Relaxed point defects in InGa2AlO6 (C2/c)

Each is one defect in a periodic cell, named by the atoms that it adds and removes. Nearby atoms may have rearranged, and its site needn't be the most stable one. Unless it was free, the lattice is the bulk crystal's, which may come from another functional.

One interstitial Mg atom (Al8Ga16In8MgO48, charge +2), loosely relaxed in r2SCAN:
81
Lattice="-8.6807 0 -5.201 0.7476 -8.9911 -5.1961 -0.7476 -8.9911 5.1961" pbc="T T T"
In -8.115 -8.176 -9.121
O -7.401 -11.471 -7.396
O -7.285 -8.098 -7.123
O -7.149 -5.308 -7.074
Ga -5.449 -8.155 -6.748
Al -8.459 -15.608 -6.556
Al -3.67 -10.99 -6.483
In -8.445 -9.818 -6.524
Ga -2.067 -8.144 -6.304
Ga -7.881 -12.842 -6.171
Ga -6.789 -3.686 -6.196
O -4.874 -12.512 -6.059
O -5.066 -9.768 -5.901
O -4.904 -6.86 -5.573
O -7.721 -6.786 -4.856
O -7.751 -15.63 -4.832
O -2.995 -11.161 -4.792
O -2.77 -8.241 -4.571
O -7.706 -9.949 -4.5
O -2.905 -5.456 -4.55
O -7.659 -0.961 -4.453
O -7.534 -12.739 -4.386
O -7.52 -3.751 -4.421
Ga -5.859 -9.785 -4.194
In -4.335 -12.622 -4.019
In -3.904 -3.644 -3.966
Al -4.053 -7.058 -3.949
Al -8.842 -11.487 -3.82
Ga -2.444 -9.851 -3.682
Ga -7.21 -5.527 -3.725
Ga -7.177 -14.396 -3.616
O -5.344 -14.427 -3.35
O -5.441 -17.168 -3.271
O -0.598 -9.945 -3.327
O -5.466 -8.162 -3.312
O -5.416 -5.157 -3.296
O -0.796 -12.733 -3.249
O -5.171 -2.083 -3.088
O -5.324 -11.073 -3.036
O -0.53 -6.628 -3.029
Mg -6.5 -3.368 -2.594
O -3.395 -6.838 -2.254
O -3.379 -15.811 -2.212
O -8.121 -11.387 -2.138
O -3.194 -9.778 -1.976
O -7.937 -5.294 -1.973
O -3.154 -0.774 -1.961
O -3.485 -12.556 -1.95
O -8.056 -8.099 -1.924
O -3.269 -3.57 -1.933
Ga -1.732 -12.625 -1.632
Ga -6.205 -8.139 -1.591
Ga -1.454 -3.712 -1.554
Al -4.565 -10.97 -1.361
In -4.61 -14.336 -1.347
In -9.23 -9.855 -1.295
Al 0.186 -6.542 -1.323
In -4.506 -5.322 -1.314
Ga -2.844 -8.161 -1.107
O -0.971 -17.066 -0.755
O -0.995 -8.109 -0.787
O -0.971 -14.153 -0.719
O -5.704 -12.54 -0.695
O -5.826 -9.74 -0.705
O -1.097 -5.307 -0.644
O -0.748 -11.541 -0.49
O -5.625 -6.867 -0.435
O -0.926 -2.399 -0.41
O -3.667 -11.091 0.29
O -3.533 -8.184 0.644
O -3.75 -5.396 0.713
Ga -1.809 -14.331 1.01
Ga -6.555 -9.734 0.995
Ga -1.929 -5.349 1.046
In -0.268 -8.218 1.261
Al -4.873 -6.955 1.269
Al -0.287 -2.501 1.28
Ga -3.198 -9.806 1.502
O -1.506 -12.72 1.898
O -1.357 -9.977 1.85
O -1.304 -6.65 2.163
